Relaxed surfaces of O25Ba9Zr6Ti2Pb16S14Se2 (Fmm2)

Miller indices refer to the conventional cell with roughly a = 6.0 Å, b = 167.5 Å, c = 6.0 Å. A slab's termination, or an adsorbate's site, needn't be the most stable one. Unless it was free, the lattice is the bulk crystal's, which may come from another functional.

A (010) slab (9 Ba, 25 O, 16 Pb, 14 S, 2 Se, 2 Ti and 6 Zr atoms), relaxed in r2SCAN:
74
Lattice="4.2114 0 0 -0.0074 4.2114 0 0 0 96.4484" pbc="T T F"
Se 0.098 4.106 7.942
Pb 2.207 2.001 7.981
S 2.207 2.001 10.771
Pb 0.098 4.106 10.847
Pb 2.206 2.001 13.957
S 0.099 4.105 14.015
S 2.208 1.999 16.827
Pb 0.097 4.107 16.88
Pb 2.204 2.004 19.948
S 0.101 4.103 20.001
S 2.212 1.996 22.829
Pb 0.092 4.113 22.892
Pb 2.195 2.013 25.927
S 0.102 4.102 26.044
S 2.237 1.971 28.775
Pb 0.046 4.158 28.966
O 4.149 0.062 31.777
Ba 2.202 2.006 31.902
O 0.021 2.202 33.693
Ti 0.157 4.048 33.659
O 2.002 4.186 33.693
O 4.164 0.048 35.613
Ba 2.156 2.052 35.675
O 0.001 2.105 37.734
Zr 0.004 4.2 37.719
O 2.099 4.207 37.734
O 4.208 0.003 39.821
Ba 2.108 2.1 39.827
O -0.003 2.105 41.923
Zr -0.006 4.21 41.922
O 2.099 4.211 41.923
O 0 0 44.023
Ba 2.103 2.105 44.023
O -0.003 2.105 46.124
Zr -0.007 4.211 46.123
O 2.099 4.211 46.124
Ba 2.103 2.105 48.224
O -0.007 4.211 48.224
O -0.003 2.105 50.325
Zr -0.007 4.211 50.325
O 2.099 4.211 50.325
O 0 0 52.426
Ba 2.103 2.105 52.425
O -0.003 2.105 54.525
Zr -0.006 4.21 54.527
O 2.099 4.211 54.525
O 4.208 0.003 56.628
Ba 2.108 2.1 56.621
O 0.001 2.105 58.714
Zr 0.004 4.2 58.729
O 2.099 4.207 58.714
O 4.164 0.048 60.835
Ba 2.156 2.052 60.773
O 0.021 2.202 62.755
Ti 0.157 4.048 62.79
O 2.002 4.186 62.755
Ba 2.202 2.006 64.547
O 4.149 0.062 64.672
Pb 0.046 4.158 67.483
S 2.237 1.971 67.673
S 0.102 4.102 70.405
Pb 2.195 2.013 70.521
S 2.212 1.996 73.619
Pb 0.092 4.113 73.557
S 0.101 4.103 76.447
Pb 2.204 2.004 76.501
S 2.208 1.999 79.621
Pb 0.097 4.107 79.569
S 0.099 4.105 82.434
Pb 2.206 2.001 82.492
Pb 0.098 4.106 85.601
S 2.207 2.001 85.678
Pb 2.207 2.001 88.468
Se 0.098 4.106 88.506
